Relaxed structures: Fm-3m Ag(110) on I222 Ag2BaSnS4(100)

10 cells of Ag(110) on 2 of Ag2BaSnS4(100), with [001] along [001]; the film is strained by −0.9% and −0.9% in the plane and +1.0% along its normal. The learned potential PET-MAD placed the film on the substrate, for up to three pairs of terminations. DFT then relaxed up to 6 Å on each side of the interface, with the rest of the substrate held and the rest of the film rigid, and the same atoms of each slab alone.

The interface (Ag108Ba14S56Sn14), relaxed in r2SCAN+rVV10:
192
Lattice="0 8.0893 0 -14.3004 0 0 0 0 48" pbc="T T F"
S -9.349 1.542 6.568
S -2.199 1.542 6.568
S -12.104 6.558 6.562
S -4.954 6.558 6.562
Sn -10.726 0.003 7.751
Sn -3.576 0.003 7.751
Ag -7.352 1.439 8.06
Ag -0.202 1.439 8.06
Ba -10.728 4.049 8.121
Ba -3.578 4.049 8.121
Ag -14.095 6.648 8.062
Ag -6.945 6.648 8.062
S -12.233 1.328 9.185
S -5.083 1.328 9.185
S -9.223 6.768 9.187
S -2.073 6.768 9.187
S -8.611 2.674 10.078
S -1.461 2.674 10.078
S -12.846 5.421 10.082
S -5.696 5.421 10.082
Ag -10.786 1.654 11.322
Ag -3.636 1.654 11.322
Ag -10.67 6.452 11.32
Ag -3.519 6.452 11.32
Sn -7.152 4.045 11.376
Sn -0.001 4.045 11.376
Ba -7.151 0.001 11.48
Ba -0.001 0.001 11.48
S -12.909 2.666 12.781
S -5.759 2.666 12.781
S -8.541 5.423 12.781
S -1.391 5.423 12.781
S -9.334 1.379 13.423
S -2.184 1.379 13.423
S -12.116 6.71 13.423
S -4.966 6.71 13.423
Sn -10.725 0 14.813
Sn -3.575 0 14.813
Ag -7.15 2.521 14.813
Ag 0 2.521 14.813
Ba -10.725 4.045 14.813
Ba -3.575 4.045 14.813
Ag -7.15 5.568 14.813
Ag 0 5.568 14.813
S -12.116 1.379 16.204
S -4.966 1.379 16.204
S -9.334 6.71 16.204
S -2.184 6.71 16.204
S -8.541 2.666 16.845
S -1.391 2.666 16.845
S -12.909 5.423 16.845
S -5.759 5.423 16.845
Ba -7.15 0 18.236
Ba 0 0 18.236
Ag -10.725 1.523 18.236
Ag -3.575 1.523 18.236
Sn -7.15 4.045 18.236
Sn 0 4.045 18.236
Ag -10.725 6.566 18.236
Ag -3.575 6.566 18.236
S -12.909 2.666 19.626
S -5.759 2.666 19.626
S -8.541 5.423 19.626
S -1.391 5.423 19.626
S -9.334 1.379 20.268
S -2.184 1.379 20.268
S -12.116 6.71 20.268
S -4.966 6.71 20.268
Sn -10.725 0 21.658
Sn -3.575 0 21.658
Ag -7.15 2.521 21.658
Ag 0 2.521 21.658
Ba -10.725 4.045 21.658
Ba -3.575 4.045 21.658
Ag -7.15 5.568 21.658
Ag 0 5.568 21.658
S -12.116 1.379 23.049
S -4.966 1.379 23.049
S -9.334 6.71 23.049
S -2.184 6.71 23.049
S -8.541 2.666 23.691
S -1.391 2.666 23.691
S -12.909 5.423 23.691
S -5.759 5.423 23.691
Ba -14.263 8.083 25.04
Ba -7.178 8.086 25.019
Ag -3.513 1.52 25.078
Ag -10.762 1.675 25.115
Sn -7.182 4.076 25.068
Sn -0.019 4.07 25.117
Ag -10.678 6.524 25.144
Ag -3.506 6.475 25.15
S -5.817 2.607 26.399
S -8.518 5.464 26.447
S -1.28 5.517 26.543
S -13.034 2.635 26.576
S -9.187 1.65 27.103
S -5.164 6.624 27.057
S -2.068 1.304 27.156
S -12.121 6.88 27.155
Ba -3.567 3.961 27.98
Ba -10.784 4.201 28.178
Sn -3.718 8.068 28.289
Sn -10.522 0.118 28.353
Ag -7.168 2.844 28.637
Ag -0.134 2.711 28.85
S -9.06 6.651 29.525
S -5.079 1.417 29.716
Ag -0.258 5.409 29.734
S -2.719 6.37 29.738
Ag -6.422 5.398 29.768
S -11.837 1.475 29.941
Ag -1.699 3.35 31.193
Ag -13.135 7.516 31.238
Ag -7.535 3.396 31.322
Ag -13.185 3.536 31.262
Ag -4.651 3.507 31.304
Ag -7.449 7.639 31.303
Ag -10.309 3.356 31.425
Ag -4.635 7.49 31.368
Ag -1.601 7.764 31.393
Ag -10.321 7.554 31.518
Ag -11.752 5.464 32.719
Ag -6.053 5.487 32.69
Ag -3.151 5.455 32.707
Ag -0.284 5.527 32.671
Ag -6.022 1.448 32.832
Ag -3.162 1.529 32.776
Ag -0.268 1.521 32.804
Ag -8.905 5.45 32.767
Ag -11.762 1.458 32.879
Ag -8.854 1.462 32.868
Ag -13.171 3.503 34.242
Ag -4.597 3.502 34.228
Ag -1.722 3.537 34.203
Ag -13.179 7.502 34.211
Ag -7.45 7.479 34.214
Ag -4.574 7.511 34.224
Ag -1.741 7.523 34.211
Ag -10.312 3.5 34.288
Ag -7.432 3.497 34.255
Ag -10.322 7.505 34.288
Ag -11.75 1.461 35.714
Ag -8.875 1.453 35.715
Ag -6.018 1.451 35.696
Ag -3.149 1.475 35.679
Ag -0.308 1.465 35.681
Ag -11.754 5.507 35.704
Ag -8.869 5.507 35.694
Ag -6.009 5.509 35.675
Ag -3.163 5.51 35.68
Ag -0.304 5.515 35.654
Ag -13.17 3.484 37.156
Ag -10.31 3.484 37.156
Ag -7.45 3.484 37.156
Ag -4.59 3.484 37.156
Ag -1.73 3.484 37.156
Ag -13.17 7.529 37.156
Ag -10.31 7.529 37.156
Ag -7.45 7.529 37.156
Ag -4.59 7.529 37.156
Ag -1.73 7.529 37.156
Ag -11.735 1.462 38.597
Ag -8.875 1.462 38.597
Ag -6.015 1.462 38.597
Ag -3.155 1.462 38.597
Ag -0.295 1.462 38.597
Ag -11.735 5.506 38.597
Ag -8.875 5.506 38.597
Ag -6.015 5.506 38.597
Ag -3.155 5.506 38.597
Ag -0.295 5.506 38.597
Ag -13.167 3.484 40.098
Ag -10.307 3.484 40.098
Ag -7.447 3.484 40.098
Ag -4.587 3.484 40.098
Ag -1.727 3.484 40.098
Ag -13.167 7.529 40.098
Ag -10.307 7.529 40.098
Ag -7.447 7.529 40.098
Ag -4.587 7.529 40.098
Ag -1.727 7.529 40.098
Ag -11.739 1.461 41.446
Ag -8.879 1.461 41.446
Ag -6.019 1.461 41.446
Ag -3.159 1.461 41.446
Ag -0.299 1.461 41.446
Ag -11.739 5.506 41.446
Ag -8.879 5.506 41.446
Ag -6.019 5.506 41.446
Ag -3.159 5.506 41.446
Ag -0.299 5.506 41.446

The strained slab of Fm-3m Ag(110) alone (Ag80), relaxed in r2SCAN+rVV10:
80
Lattice="0 8.0893 0 -14.3004 0 0 0 0 24" pbc="T T F"
Ag -13.17 3.49 6.939
Ag -10.31 3.49 6.939
Ag -7.45 3.49 6.939
Ag -4.59 3.49 6.939
Ag -1.73 3.49 6.939
Ag -13.17 7.535 6.939
Ag -10.31 7.535 6.939
Ag -7.45 7.535 6.939
Ag -4.59 7.535 6.939
Ag -1.73 7.535 6.939
Ag -11.74 1.468 8.297
Ag -8.88 1.468 8.297
Ag -6.019 1.468 8.297
Ag -3.159 1.468 8.297
Ag -0.299 1.468 8.297
Ag -11.74 5.512 8.297
Ag -8.88 5.512 8.297
Ag -6.019 5.512 8.297
Ag -3.159 5.512 8.297
Ag -0.299 5.512 8.297
Ag -13.17 3.49 9.806
Ag -10.309 3.49 9.806
Ag -7.449 3.49 9.806
Ag -4.589 3.49 9.806
Ag -1.729 3.49 9.806
Ag -13.17 7.534 9.806
Ag -10.309 7.534 9.806
Ag -7.449 7.534 9.806
Ag -4.589 7.534 9.806
Ag -1.729 7.534 9.806
Ag -11.74 1.467 11.243
Ag -8.88 1.467 11.243
Ag -6.02 1.467 11.243
Ag -3.16 1.467 11.243
Ag -0.3 1.467 11.243
Ag -11.74 5.512 11.243
Ag -8.88 5.512 11.243
Ag -6.02 5.512 11.243
Ag -3.16 5.512 11.243
Ag -0.3 5.512 11.243
Ag -13.17 3.489 12.731
Ag -10.31 3.489 12.731
Ag -7.45 3.489 12.731
Ag -4.59 3.489 12.731
Ag -1.73 3.489 12.731
Ag -13.17 7.534 12.731
Ag -10.31 7.534 12.731
Ag -7.45 7.534 12.731
Ag -4.59 7.534 12.731
Ag -1.73 7.534 12.731
Ag -11.736 1.466 14.172
Ag -8.876 1.466 14.172
Ag -6.015 1.466 14.172
Ag -3.155 1.466 14.172
Ag -0.295 1.466 14.172
Ag -11.736 5.511 14.172
Ag -8.876 5.511 14.172
Ag -6.015 5.511 14.172
Ag -3.155 5.511 14.172
Ag -0.295 5.511 14.172
Ag -13.168 3.489 15.673
Ag -10.308 3.489 15.673
Ag -7.448 3.489 15.673
Ag -4.588 3.489 15.673
Ag -1.727 3.489 15.673
Ag -13.168 7.533 15.673
Ag -10.308 7.533 15.673
Ag -7.448 7.533 15.673
Ag -4.588 7.533 15.673
Ag -1.727 7.533 15.673
Ag -11.74 1.466 17.021
Ag -8.88 1.466 17.021
Ag -6.02 1.466 17.021
Ag -3.16 1.466 17.021
Ag -0.3 1.466 17.021
Ag -11.74 5.511 17.021
Ag -8.88 5.511 17.021
Ag -6.02 5.511 17.021
Ag -3.16 5.511 17.021
Ag -0.3 5.511 17.021
